Relaxed surfaces of Hf4Al3Ge5 (Pmm2)

Miller indices refer to the conventional cell with roughly a = 3.9 Å, b = 3.8 Å, c = 14.8 Å. A slab's termination, or an adsorbate's site, needn't be the most stable one. Unless it was free, the lattice is the bulk crystal's, which may come from another functional.

A (001) slab (3 Al, 5 Ge and 4 Hf atoms), relaxed in RPBE with the first 6 atoms held:
12
Lattice="3.8443 0 0 0 3.8779 0 0 0 27.7825" pbc="T T F"
Ge 0 0 6.214
Hf 1.922 1.939 6.519
Al 1.922 0 8.789
Al 0 1.939 8.795
Hf 0 0 11.106
Ge 1.922 1.939 11.392
Ge 0 1.939 13.445
Hf 1.922 0 13.991
Al 0 0 16.25
Ge 1.922 1.939 16.235
Hf 0 1.939 18.483
Ge 1.922 0 18.926

A (001) slab with H added as an adsorbate (12 Al, 20 Ge, 1 H and 16 Hf atoms), relaxed in RPBE with the first 24 atoms held:
49
Lattice="0 7.7558 0 -7.6886 -3.8779 0 0 0 27.7825" pbc="T T F"
Ge -3.844 0 6.214
Ge 0 0 6.214
Ge -3.844 3.878 6.214
Ge 0 3.878 6.214
Hf -5.766 -1.939 6.519
Hf -5.766 1.939 6.519
Hf -1.922 1.939 6.519
Hf -1.922 5.817 6.519
Al -3.844 -1.939 8.795
Al -5.766 0 8.789
Al -1.922 0 8.789
Al -3.844 1.939 8.795
Al 0 1.939 8.795
Al -5.766 3.878 8.789
Al -1.922 3.878 8.789
Al 0 5.817 8.795
Hf -3.844 0 11.106
Hf 0 0 11.106
Hf -3.844 3.878 11.106
Hf 0 3.878 11.106
Ge -5.766 -1.939 11.392
Ge -5.766 1.939 11.392
Ge -1.922 1.939 11.392
Ge -1.922 5.817 11.392
Ge -3.844 1.939 13.446
Ge -0.001 1.938 13.442
Ge -3.844 5.815 13.441
Ge -0.003 5.813 13.446
Hf -5.766 -0.003 13.987
Hf -1.926 -0.001 13.988
Hf -5.763 3.876 13.987
Hf -1.926 3.87 13.993
Ge -5.794 -1.928 16.226
Al -3.845 -0.015 16.247
Ge -5.77 1.922 16.229
Al -3.856 3.882 16.236
Al -0.006 3.868 16.237
Ge -1.92 5.801 16.232
Al -0.004 7.749 16.245
Ge -1.933 1.925 16.261
Hf -7.662 1.938 18.449
Hf -7.668 -1.94 18.487
Hf -3.843 1.988 18.452
Hf -3.817 5.813 18.547
Ge -5.765 0.005 18.879
Ge -5.756 3.894 18.929
Ge -1.953 -0.036 19.006
Ge -1.885 3.877 18.951
H -3.104 -1.015 20.155

A (001) slab with H added as an adsorbate (12 Al, 20 Ge, 1 H and 16 Hf atoms), relaxed in RPBE with the first 24 atoms held:
49
Lattice="0 7.7558 0 -7.6886 -3.8779 0 0 0 27.7825" pbc="T T F"
Ge -3.844 0 6.214
Ge 0 0 6.214
Ge -3.844 3.878 6.214
Ge 0 3.878 6.214
Hf -5.766 -1.939 6.519
Hf -5.766 1.939 6.519
Hf -1.922 1.939 6.519
Hf -1.922 5.817 6.519
Al -3.844 -1.939 8.795
Al -5.766 0 8.789
Al -1.922 0 8.789
Al -3.844 1.939 8.795
Al 0 1.939 8.795
Al -5.766 3.878 8.789
Al -1.922 3.878 8.789
Al 0 5.817 8.795
Hf -3.844 0 11.106
Hf 0 0 11.106
Hf -3.844 3.878 11.106
Hf 0 3.878 11.106
Ge -5.766 -1.939 11.392
Ge -5.766 1.939 11.392
Ge -1.922 1.939 11.392
Ge -1.922 5.817 11.392
Ge -7.686 -1.934 13.443
Ge -3.847 -1.934 13.443
Ge -7.686 1.934 13.443
Ge -3.847 1.934 13.443
Hf -5.766 0 14.005
Hf -1.917 0 13.969
Hf -5.766 3.878 13.966
Hf -1.927 3.878 13.969
Al -3.837 0 16.243
Al -0.006 0 16.227
Ge -1.922 1.939 16.228
Al -3.839 3.878 16.227
Al -0.008 3.878 16.243
Ge -1.922 5.817 16.228
Ge -5.766 -1.955 16.265
Ge -5.766 1.955 16.265
Hf -7.671 -1.98 18.479
Hf -7.671 1.98 18.479
Hf -3.862 1.98 18.479
Hf -3.862 5.776 18.479
Ge -5.766 0 18.854
Ge -1.962 0 18.876
Ge -1.882 3.878 18.876
Ge -5.766 3.878 19.532
H -5.766 3.878 21.12

A (001) slab with H added as an adsorbate (12 Al, 20 Ge, 1 H and 16 Hf atoms), relaxed in RPBE with the first 24 atoms held:
49
Lattice="0 7.7558 0 -7.6886 -3.8779 0 0 0 27.7825" pbc="T T F"
Ge -3.844 0 6.214
Ge 0 0 6.214
Ge -3.844 3.878 6.214
Ge 0 3.878 6.214
Hf -5.766 -1.939 6.519
Hf -5.766 1.939 6.519
Hf -1.922 1.939 6.519
Hf -1.922 5.817 6.519
Al -3.844 -1.939 8.795
Al -5.766 0 8.789
Al -1.922 0 8.789
Al -3.844 1.939 8.795
Al 0 1.939 8.795
Al -5.766 3.878 8.789
Al -1.922 3.878 8.789
Al 0 5.817 8.795
Hf -3.844 0 11.106
Hf 0 0 11.106
Hf -3.844 3.878 11.106
Hf 0 3.878 11.106
Ge -5.766 -1.939 11.392
Ge -5.766 1.939 11.392
Ge -1.922 1.939 11.392
Ge -1.922 5.817 11.392
Ge -7.687 -1.939 13.438
Ge -3.846 -1.939 13.438
Ge -7.688 1.94 13.439
Ge -3.845 1.94 13.439
Hf -5.766 0.001 14.004
Hf -1.923 0 13.998
Hf -5.766 3.881 14.001
Hf -1.921 3.878 13.998
Ge -5.766 -1.944 16.248
Al -3.837 -0.007 16.242
Al -0.006 0.006 16.241
Ge -5.766 1.936 16.245
Ge -1.927 1.938 16.228
Al -3.838 3.884 16.241
Al -0.007 3.871 16.242
Ge -1.917 5.816 16.228
Hf -7.681 -1.93 18.494
Hf -3.852 -1.93 18.494
Hf -3.792 1.938 18.475
Hf -0.052 5.816 18.475
Ge -5.766 0.072 18.882
Ge -5.766 3.775 18.899
Ge -1.921 0.001 18.961
Ge -1.924 3.879 18.961
H -5.766 -2.27 19.526

A (001) slab with S added as an adsorbate (12 Al, 20 Ge, 16 Hf and 1 S atoms), relaxed in RPBE with the first 24 atoms held:
49
Lattice="0 7.7558 0 -7.6886 -3.8779 0 0 0 27.7825" pbc="T T F"
Ge -5.766 0 6.341
Ge -1.922 0 6.341
Ge -5.766 3.878 6.341
Ge -1.922 3.878 6.341
Hf -3.844 -1.939 6.785
Hf -3.844 1.939 6.785
Hf 0 1.939 6.785
Hf 0 5.817 6.785
Ge -5.766 -1.939 9.037
Al -3.844 0 9.022
Al 0 0 9.022
Ge -5.766 1.939 9.037
Ge -1.922 1.939 9.037
Al -3.844 3.878 9.022
Al 0 3.878 9.022
Ge -1.922 5.817 9.037
Hf -5.766 0 11.278
Hf -1.922 0 11.278
Hf -5.766 3.878 11.278
Hf -1.922 3.878 11.278
Ge -3.844 -1.939 11.837
Ge -3.844 1.939 11.837
Ge 0 1.939 11.837
Ge 0 5.817 11.837
Ge -5.764 -1.939 13.895
Ge -5.769 1.939 13.879
Ge -1.925 1.939 13.895
Ge -1.92 5.817 13.879
Hf -3.844 0 14.16
Hf 0 0.006 14.177
Hf -3.844 3.878 14.16
Hf 0 3.872 14.177
Al -7.687 -1.939 16.491
Al -5.744 -0.001 16.475
Al -1.944 0.001 16.475
Al -7.688 1.939 16.506
Al -3.847 1.939 16.463
Al -5.744 3.879 16.475
Al -1.944 3.877 16.475
Al -3.839 5.817 16.463
Hf -5.705 -1.939 18.719
Hf -1.98 1.939 18.719
Hf -5.763 1.939 18.823
Hf -1.922 5.817 18.823
Ge -7.687 -3.801 18.923
Ge -7.687 -0.077 18.923
Ge -3.843 0 19.1
Ge -3.843 3.878 19.1
S -7.687 1.939 20.606

A (001) slab with S added as an adsorbate (12 Al, 20 Ge, 16 Hf and 1 S atoms), relaxed in RPBE with the first 24 atoms held:
49
Lattice="0 7.7558 0 -7.6886 -3.8779 0 0 0 27.7825" pbc="T T F"
Ge -3.844 0 6.214
Ge 0 0 6.214
Ge -3.844 3.878 6.214
Ge 0 3.878 6.214
Hf -5.766 -1.939 6.519
Hf -5.766 1.939 6.519
Hf -1.922 1.939 6.519
Hf -1.922 5.817 6.519
Al -3.844 -1.939 8.795
Al -5.766 0 8.789
Al -1.922 0 8.789
Al -3.844 1.939 8.795
Al 0 1.939 8.795
Al -5.766 3.878 8.789
Al -1.922 3.878 8.789
Al 0 5.817 8.795
Hf -3.844 0 11.106
Hf 0 0 11.106
Hf -3.844 3.878 11.106
Hf 0 3.878 11.106
Ge -5.766 -1.939 11.392
Ge -5.766 1.939 11.392
Ge -1.922 1.939 11.392
Ge -1.922 5.817 11.392
Ge -7.682 -1.939 13.443
Ge -3.851 -1.939 13.443
Ge -7.685 1.939 13.435
Ge -3.848 1.939 13.435
Hf -5.766 0.004 14.008
Hf -1.922 0 13.981
Hf -5.766 3.874 14.008
Hf -1.922 3.878 13.981
Al -3.826 -0.012 16.233
Al -0.018 0.012 16.233
Ge -1.945 1.939 16.209
Al -3.826 3.89 16.233
Al -0.018 3.866 16.233
Ge -1.899 5.817 16.209
Ge -5.766 -1.939 16.266
Ge -5.766 1.939 16.275
Hf -3.759 1.939 18.451
Hf -0.015 1.939 18.521
Hf -3.829 5.817 18.521
Hf -0.085 5.817 18.451
Ge -5.766 0.085 18.843
Ge -5.766 3.793 18.843
Ge -1.922 0 18.983
Ge -1.922 3.878 18.983
S -5.766 -1.939 20.367

A (001) slab with S added as an adsorbate (12 Al, 20 Ge, 16 Hf and 1 S atoms), relaxed in RPBE with the first 24 atoms held:
49
Lattice="0 7.7558 0 -7.6886 -3.8779 0 0 0 27.7825" pbc="T T F"
Ge -3.844 0 6.214
Ge 0 0 6.214
Ge -3.844 3.878 6.214
Ge 0 3.878 6.214
Hf -5.766 -1.939 6.519
Hf -5.766 1.939 6.519
Hf -1.922 1.939 6.519
Hf -1.922 5.817 6.519
Al -3.844 -1.939 8.795
Al -5.766 0 8.789
Al -1.922 0 8.789
Al -3.844 1.939 8.795
Al 0 1.939 8.795
Al -5.766 3.878 8.789
Al -1.922 3.878 8.789
Al 0 5.817 8.795
Hf -3.844 0 11.106
Hf 0 0 11.106
Hf -3.844 3.878 11.106
Hf 0 3.878 11.106
Ge -5.766 -1.939 11.392
Ge -5.766 1.939 11.392
Ge -1.922 1.939 11.392
Ge -1.922 5.817 11.392
Ge -3.844 -1.939 13.443
Ge -3.844 1.939 13.443
Ge 0 1.945 13.441
Ge 0 5.811 13.441
Hf -5.765 0 13.991
Hf -1.91 0 13.991
Hf -5.778 3.878 13.991
Hf -1.924 3.878 13.991
Ge -5.762 -1.917 16.221
Al -3.832 0 16.227
Ge -5.762 1.917 16.221
Ge -1.927 1.961 16.221
Al -3.857 3.878 16.227
Al 0 3.878 16.248
Ge -1.927 5.795 16.221
Al 0 0 16.288
Hf -3.844 -1.939 18.439
Hf -3.844 1.939 18.439
Hf 0 1.946 18.539
Hf 0 5.809 18.539
Ge -1.952 0 18.86
Ge -5.736 3.878 18.86
Ge -5.752 0 18.96
Ge -1.937 3.878 18.96
S 0 0 20.447
